Relaxed structures from a DFT study of Pt on W's site in free-standing monolayer 2H-WSe2

They can include metastable forms and reference structures, such as a clean host or a free molecule. Learned potentials proposed many of the starting structures, and made any amorphous part.

A slab (PtSe72W35, net moment 2 μB), relaxed in rev-vdW-DF2:
108
Lattice="19.8263 0 0 -9.9132 17.1701 0 0 0 19" pbc="T T F"
Se -8.045 16.158 7.644
Se 8.046 16.157 7.64
Se -6.537 13.295 7.715
Se 6.537 13.294 7.714
Se 9.913 13.334 7.717
Se -4.87 16.201 7.734
Se 4.87 16.201 7.732
Se 6.608 1.922 7.809
Se 9.913 1.916 7.8
Se 13.218 1.922 7.808
Se 3.275 1.96 7.846
Se 16.552 1.96 7.843
Se 4.951 4.776 7.82
Se 8.259 4.77 7.805
Se 11.568 4.77 7.805
Se 14.875 4.777 7.819
Se -3.294 7.622 7.808
Se 0 7.615 7.83
Se 3.294 7.622 7.808
Se 6.602 7.62 7.792
Se 9.913 7.62 7.786
Se 13.224 7.621 7.792
Se -4.934 10.467 7.775
Se -1.641 10.477 7.793
Se 1.641 10.477 7.793
Se 4.934 10.467 7.775
Se 8.25 10.472 7.756
Se 11.576 10.472 7.757
Se -3.272 13.338 7.776
Se 0 13.346 7.784
Se 3.271 13.338 7.775
Se -1.634 16.22 7.792
Se 1.633 16.22 7.791
Se -1.635 4.76 7.86
Se 1.636 4.759 7.861
Se 0.001 1.776 8.066
Pt 9.913 16.545 9.187
W 3.451 0.008 9.432
W 16.376 0.008 9.428
W -6.596 11.434 9.438
W 6.595 11.434 9.438
W 9.913 11.44 9.414
W -8.169 14.274 9.365
W -4.939 14.296 9.436
W 4.938 14.296 9.434
W 8.169 14.274 9.364
W 9.913 0.006 9.481
W 4.966 2.874 9.505
W 8.266 2.863 9.487
W 11.56 2.863 9.486
W 14.861 2.873 9.503
W -3.307 5.74 9.509
W 0 5.735 9.545
W 3.307 5.74 9.51
W 6.611 5.729 9.489
W 9.913 5.725 9.48
W 13.215 5.729 9.488
W -4.956 8.583 9.475
W -1.654 8.591 9.494
W 1.653 8.59 9.494
W 4.956 8.582 9.476
W 8.259 8.586 9.46
W 11.567 8.586 9.459
W -3.296 11.437 9.463
W 0 11.446 9.475
W 3.296 11.437 9.463
W -1.64 14.306 9.468
W 1.64 14.307 9.467
W -3.289 17.162 9.474
W 3.289 17.162 9.472
W -1.67 2.924 9.612
W 1.671 2.925 9.615
Se 9.912 13.391 11.037
Se -8.234 16.256 10.981
Se 8.232 16.255 10.98
Se 9.913 7.644 11.147
Se -4.96 10.498 11.143
Se 4.96 10.498 11.143
Se 8.27 10.511 11.118
Se 11.556 10.511 11.118
Se -6.603 13.348 11.113
Se -3.301 13.349 11.135
Se 3.302 13.349 11.134
Se 6.602 13.348 11.112
Se 3.335 1.884 11.191
Se 6.624 1.9 11.169
Se 9.914 1.908 11.17
Se 13.204 1.9 11.167
Se 16.493 1.881 11.187
Se -1.676 4.841 11.245
Se 1.676 4.843 11.245
Se 4.97 4.782 11.185
Se 8.266 4.775 11.167
Se 11.561 4.775 11.166
Se 14.857 4.781 11.183
Se 6.618 7.645 11.158
Se 13.208 7.645 11.158
Se -3.315 7.654 11.177
Se 0 7.666 11.192
Se 3.315 7.654 11.177
Se -1.654 10.504 11.162
Se 1.654 10.504 11.162
Se 0 13.353 11.157
Se -4.917 16.177 11.159
Se -1.643 16.209 11.158
Se 1.644 16.21 11.157
Se 4.919 16.178 11.156
Se 0.002 2.097 11.36

A slab (PtSe72W35, charge -1, net moment 1 μB), relaxed in rev-vdW-DF2:
108
Lattice="19.8263 0 0 -9.9132 17.1701 0 0 0 19" pbc="T T F"
Se 8.136 16.145 7.647
Se 9.895 1.908 7.832
Se 13.196 1.913 7.806
Se 16.512 1.956 7.795
Se -1.639 4.819 7.831
Se 8.247 4.763 7.843
Se 11.558 4.772 7.824
Se 14.868 4.787 7.825
Se -3.302 7.642 7.831
Se 3.3 7.631 7.846
Se 6.599 7.618 7.833
Se 9.911 7.625 7.823
Se 13.218 7.632 7.821
Se -4.947 10.49 7.83
Se -1.651 10.495 7.831
Se 1.644 10.489 7.827
Se 4.943 10.48 7.811
Se 8.253 10.473 7.805
Se 11.579 10.483 7.824
Se -6.561 13.343 7.829
Se 3.282 13.343 7.797
Se 6.578 13.312 7.755
Se 9.948 13.322 7.793
Se -0.009 13.351 7.826
Se -1.657 16.216 7.845
Se 1.633 16.214 7.811
Se 4.904 16.212 7.756
Se 6.585 1.906 7.872
Se 1.653 4.785 7.875
Se 4.941 4.753 7.873
Se 0.002 7.638 7.855
Se -3.299 13.354 7.854
Se -4.945 16.211 7.873
Se -0.055 1.915 8.02
Se 3.267 1.888 7.958
Se -8.285 16.167 8.019
W 16.484 0.012 9.386
W 4.95 14.306 9.445
W 8.252 14.27 9.386
W 8.258 2.859 9.529
W 11.557 2.862 9.501
W 14.849 2.862 9.487
W -3.3 5.743 9.516
W 6.604 5.725 9.529
W 9.91 5.723 9.509
W 13.212 5.729 9.503
W -1.658 8.599 9.521
W 1.655 8.601 9.525
W 4.956 8.593 9.513
W 8.256 8.579 9.501
W 11.566 8.578 9.503
W 14.867 8.584 9.508
W -6.591 11.442 9.514
W -3.297 11.437 9.52
W 0.001 11.449 9.512
W 3.301 11.448 9.494
W 6.594 11.438 9.48
W 9.902 11.429 9.486
W -1.639 14.305 9.524
W 1.65 14.307 9.494
W -3.285 17.161 9.55
W 0.005 17.168 9.512
W 3.288 17.164 9.48
W 4.959 2.866 9.575
W 1.629 2.977 9.628
W 18.061 2.98 9.556
W 0.002 5.748 9.555
W 3.305 5.748 9.551
W 11.608 14.152 9.554
W -4.937 14.3 9.553
W -6.523 17.094 9.626
Pt 0.606 0.352 9.797
Se 8.425 16.312 10.897
Se 6.622 13.382 11.123
Se 4.986 16.215 11.123
Se 6.629 1.907 11.23
Se 9.923 1.906 11.194
Se 13.208 1.899 11.171
Se 16.477 1.866 11.159
Se 4.965 4.79 11.231
Se 8.268 4.775 11.201
Se 11.565 4.768 11.184
Se 14.858 4.765 11.18
Se -3.316 7.645 11.197
Se 6.611 7.643 11.195
Se 9.911 7.633 11.184
Se 13.212 7.629 11.188
Se -0.004 7.671 11.212
Se 3.315 7.67 11.213
Se -4.952 10.477 11.196
Se -1.645 10.499 11.203
Se 1.661 10.514 11.194
Se 4.959 10.513 11.181
Se 8.248 10.491 11.171
Se 11.554 10.486 11.179
Se -3.275 13.333 11.21
Se 9.854 13.337 11.159
Se 0.02 13.354 11.194
Se 3.323 13.367 11.159
Se -1.616 16.208 11.212
Se 1.669 16.211 11.18
Se 3.319 1.917 11.269
Se -1.681 4.845 11.256
Se 1.667 4.871 11.279
Se -6.56 13.293 11.254
Se -4.863 16.18 11.277
Se -0.062 2.135 11.353
Se -8.098 16.05 11.351

A slab (PtSe72W35, charge -2), relaxed in rev-vdW-DF2:
108
Lattice="19.8263 0 0 -9.9132 17.1701 0 0 0 19" pbc="T T F"
Se 8.162 16.159 7.646
Se 9.893 1.905 7.832
Se 13.197 1.912 7.811
Se 16.504 1.961 7.799
Se -1.638 4.821 7.823
Se 8.244 4.76 7.844
Se 11.558 4.77 7.825
Se 14.871 4.79 7.829
Se -3.3 7.643 7.83
Se 3.298 7.628 7.845
Se 6.596 7.615 7.832
Se 9.91 7.624 7.825
Se 13.219 7.632 7.823
Se -4.944 10.491 7.83
Se -1.647 10.496 7.83
Se 1.647 10.49 7.824
Se 4.948 10.483 7.811
Se 8.254 10.473 7.811
Se 11.584 10.483 7.83
Se -6.558 13.341 7.823
Se 3.29 13.346 7.799
Se 6.593 13.327 7.755
Se 9.95 13.312 7.799
Se -0.006 13.351 7.824
Se -1.658 16.213 7.845
Se 1.639 16.213 7.811
Se 4.925 16.216 7.754
Se 6.577 1.899 7.875
Se 4.934 4.746 7.875
Se 1.644 4.777 7.875
Se 0.001 7.636 7.856
Se -3.3 13.354 7.857
Se -4.955 16.205 7.875
Se -0.082 1.894 8.046
Se 3.253 1.878 7.965
Se -8.315 16.153 8.047
W 16.478 0.032 9.396
W 4.961 14.311 9.445
W 8.267 14.254 9.396
W 8.254 2.854 9.528
W 11.552 2.86 9.5
W 14.849 2.863 9.492
W -3.288 5.748 9.516
W 6.599 5.721 9.528
W 9.909 5.721 9.509
W 13.211 5.73 9.504
W -4.956 8.585 9.508
W -1.657 8.602 9.519
W 1.655 8.602 9.523
W 4.955 8.593 9.511
W 8.253 8.574 9.501
W 11.568 8.576 9.504
W -6.579 11.448 9.516
W -3.292 11.434 9.519
W 0.005 11.45 9.509
W 3.303 11.447 9.492
W 6.593 11.447 9.48
W 9.904 11.427 9.492
W -1.636 14.302 9.523
W 1.651 14.307 9.492
W 0.005 17.165 9.511
W 3.297 17.156 9.48
W 4.95 2.858 9.577
W 1.622 2.979 9.634
W 18.034 3.003 9.562
W -0.003 5.745 9.556
W 3.297 5.747 9.55
W 11.616 14.117 9.563
W -4.94 14.295 9.557
W -6.522 17.085 9.634
W -3.289 17.152 9.55
Pt 0.613 0.355 9.817
Se 8.454 16.327 10.887
Se 6.626 13.387 11.127
Se 4.994 16.215 11.127
Se 6.624 1.901 11.228
Se 9.92 1.902 11.193
Se 13.205 1.897 11.169
Se 16.464 1.868 11.169
Se 4.958 4.786 11.228
Se 8.264 4.771 11.198
Se 11.564 4.766 11.183
Se 14.86 4.77 11.179
Se -3.314 7.648 11.196
Se 6.607 7.64 11.193
Se 9.91 7.632 11.183
Se 13.214 7.629 11.186
Se -0.004 7.672 11.209
Se 3.312 7.669 11.209
Se -4.946 10.476 11.196
Se -1.64 10.5 11.201
Se 1.663 10.515 11.192
Se 4.96 10.514 11.178
Se 8.245 10.487 11.169
Se 11.561 10.484 11.179
Se -3.271 13.331 11.209
Se 9.85 13.324 11.169
Se 0.024 13.353 11.192
Se 3.328 13.368 11.154
Se -1.615 16.204 11.209
Se 1.672 16.209 11.177
Se 3.309 1.911 11.272
Se -1.682 4.854 11.271
Se 1.662 4.871 11.282
Se -6.551 13.286 11.271
Se -4.864 16.173 11.283
Se -0.081 2.138 11.354
Se -8.103 16.031 11.354
